Relaxed structures: P63/mmc Ru(10-10) on C2/c LaNbO4(110)

6 cells of Ru(10-10) on 2 of LaNbO4(110), with [1-210] along [001]; the film is strained by +0.1% and −4.4% in the plane and +1.6% along its normal. The learned potential PET-MAD placed the film on the substrate, for up to three pairs of terminations. DFT then relaxed up to 6 Å on each side of the interface, with the rest of the substrate held and the rest of the film rigid, and the same atoms of each slab alone.

The interface (La16Nb16O64Ru60), relaxed in r2SCAN+rVV10:
156
Lattice="5.1926 0 0 0.4083 12.7358 0 0 0 44.8" pbc="T T F"
O 4.103 0.055 6.894
O 1.711 6.423 6.894
La 0.149 4.524 7.218
La 2.949 10.892 7.218
O 0.99 2.34 7.53
O 3.79 8.708 7.53
O 3.648 2.993 7.821
O 1.256 9.361 7.821
Nb 5.071 0.952 8.157
Nb 2.678 7.32 8.157
O 4.016 5.997 8.473
O 1.623 12.365 8.473
O 1.329 4.521 9.127
O 4.129 10.889 9.127
Nb 2.545 3.083 9.341
Nb 5.345 9.451 9.341
O 4.008 1.132 9.745
O 1.616 7.499 9.745
O 1.476 1.827 10.294
O 4.277 8.195 10.294
O 3.725 3.812 10.57
O 1.333 10.18 10.57
La 5.108 5.913 10.693
La 2.716 12.281 10.693
La 4.915 2.206 11.97
O 1.142 4.269 12.047
La 2.523 8.574 11.97
O 3.942 10.637 12.047
O 3.453 6.265 12.477
O 1.061 12.633 12.477
O 3.249 0.564 12.8
O 0.857 6.932 12.8
Nb 2.319 4.959 13.301
Nb 5.119 11.327 13.301
O 3.496 3.548 13.539
O 1.103 9.916 13.539
O 0.938 2.141 14.096
O 3.738 8.509 14.096
Nb 2.115 0.73 14.334
Nb 4.915 7.098 14.334
O 1.184 5.125 14.835
O 3.985 11.493 14.835
O 3.78 5.792 15.158
O 1.388 12.16 15.158
O 3.292 1.42 15.588
O 0.899 7.788 15.588
La 4.711 3.483 15.665
La 2.319 9.851 15.665
O 0.734 1.858 17.037
La 2.115 6.162 16.96
O 3.534 8.226 17.037
La 4.915 12.53 16.96
O 3.045 3.853 17.467
O 0.653 10.221 17.467
O 0.449 4.52 17.789
O 3.249 10.888 17.789
Nb 1.911 2.548 18.29
Nb 4.711 8.916 18.29
O 3.087 1.137 18.529
O 0.695 7.505 18.529
O 3.33 6.097 19.085
O 0.938 12.465 19.085
Nb 4.507 4.686 19.324
Nb 2.115 11.054 19.324
O 0.776 2.714 19.825
O 3.576 9.082 19.825
O 3.372 3.381 20.147
O 0.98 9.749 20.147
La 4.282 1.078 20.641
O 0.491 5.376 20.577
O 3.292 11.744 20.577
La 1.915 7.443 20.675
La 1.74 3.733 21.941
La 4.507 10.095 21.95
O 0.705 12.161 21.96
O 3.013 5.815 22.147
O 5.191 7.753 22.202
O 2.656 1.454 22.474
O 0.082 2.091 22.837
O 2.657 8.677 22.831
Nb 1.429 0.193 23.191
Nb 4.336 6.499 23.304
O 0.23 4.971 23.496
O 3.068 11.568 23.528
O 3.03 3.631 24.179
O 0.446 9.959 24.186
Nb 4.266 2.254 24.498
Nb 1.792 8.654 24.498
O 0.35 0.368 24.725
O 3.176 6.837 24.768
O 0.612 7.232 24.859
La 1.615 5.075 25.39
O 3.089 1.122 25.526
La 4.354 11.534 25.473
O 0.219 2.92 25.789
O 2.742 9.6 25.841
Ru 2.881 1.586 27.654
Ru 0.297 1.812 27.673
Ru 3.081 10.103 27.839
Ru 0.526 10.188 27.936
Ru 0.403 5.966 27.977
Ru 3.036 5.967 27.958
Ru 1.676 3.773 28.602
Ru 4.232 3.804 28.601
Ru 4.361 8.08 28.638
Ru 1.898 12.323 28.562
Ru 4.504 12.335 28.624
Ru 1.754 8.033 28.657
Ru 1.576 1.683 30.09
Ru 4.172 1.688 30.093
Ru 1.713 5.923 30.2
Ru 4.307 5.931 30.215
Ru 1.83 10.181 30.179
Ru 4.436 10.185 30.152
Ru 0.346 3.789 30.93
Ru 2.943 3.781 30.92
Ru 0.614 12.319 30.919
Ru 3.207 12.317 30.923
Ru 0.472 8.073 30.962
Ru 3.068 8.056 30.964
Ru 0.273 1.69 32.507
Ru 2.869 1.689 32.494
Ru 0.408 5.931 32.534
Ru 3.003 5.927 32.534
Ru 0.541 10.184 32.531
Ru 3.136 10.181 32.525
Ru 1.637 3.811 33.322
Ru 4.233 3.811 33.322
Ru 1.773 8.056 33.322
Ru 4.37 8.056 33.322
Ru 1.909 12.301 33.322
Ru 4.505 12.301 33.322
Ru 1.569 1.687 34.896
Ru 4.166 1.687 34.896
Ru 1.705 5.932 34.896
Ru 4.302 5.932 34.896
Ru 1.841 10.177 34.896
Ru 4.438 10.177 34.896
Ru 0.339 3.809 35.695
Ru 2.935 3.809 35.695
Ru 0.475 8.055 35.695
Ru 3.071 8.055 35.695
Ru 0.611 12.3 35.695
Ru 3.208 12.3 35.695
Ru 0.273 1.683 37.223
Ru 2.869 1.683 37.223
Ru 0.409 5.929 37.223
Ru 3.005 5.929 37.223
Ru 0.545 10.174 37.223
Ru 3.141 10.174 37.223
Ru 1.638 3.806 37.939
Ru 4.235 3.806 37.939
Ru 1.775 8.051 37.939
Ru 4.371 8.051 37.939
Ru 1.911 12.296 37.939
Ru 4.507 12.296 37.939

The strained slab of P63/mmc Ru(10-10) alone (Ru60), relaxed in r2SCAN+rVV10:
60
Lattice="5.1926 0 0 0.4083 12.7358 0 0 0 23.04" pbc="T T F"
Ru 0.235 1.659 6.474
Ru 2.832 1.659 6.474
Ru 0.371 5.904 6.474
Ru 2.968 5.904 6.474
Ru 0.507 10.15 6.474
Ru 3.103 10.149 6.474
Ru 1.601 3.781 7.193
Ru 4.197 3.781 7.193
Ru 1.737 8.027 7.193
Ru 4.334 8.027 7.193
Ru 1.873 12.272 7.193
Ru 4.47 12.272 7.193
Ru 1.533 1.659 8.752
Ru 4.13 1.659 8.752
Ru 1.669 5.904 8.752
Ru 4.266 5.904 8.752
Ru 1.805 10.15 8.752
Ru 4.402 10.15 8.752
Ru 0.303 3.782 9.538
Ru 2.9 3.781 9.538
Ru 0.439 8.027 9.538
Ru 3.035 8.027 9.538
Ru 0.575 12.272 9.538
Ru 3.172 12.272 9.538
Ru 0.235 1.659 11.118
Ru 2.831 1.659 11.118
Ru 0.371 5.904 11.118
Ru 2.968 5.904 11.118
Ru 0.507 10.149 11.118
Ru 3.104 10.149 11.118
Ru 1.601 3.782 11.919
Ru 4.198 3.782 11.919
Ru 1.737 8.027 11.919
Ru 4.334 8.027 11.919
Ru 1.873 12.273 11.919
Ru 4.47 12.273 11.919
Ru 1.534 1.658 13.493
Ru 4.13 1.658 13.493
Ru 1.67 5.903 13.493
Ru 4.266 5.903 13.493
Ru 1.806 10.149 13.493
Ru 4.402 10.149 13.493
Ru 0.303 3.781 14.292
Ru 2.9 3.781 14.292
Ru 0.439 8.026 14.292
Ru 3.036 8.026 14.292
Ru 0.575 12.271 14.292
Ru 3.172 12.271 14.292
Ru 0.237 1.655 15.819
Ru 2.834 1.655 15.819
Ru 0.373 5.9 15.819
Ru 2.97 5.9 15.819
Ru 0.509 10.145 15.819
Ru 3.106 10.145 15.819
Ru 1.603 3.777 16.536
Ru 4.199 3.777 16.536
Ru 1.739 8.022 16.536
Ru 4.335 8.022 16.536
Ru 1.875 12.267 16.536
Ru 4.471 12.267 16.536
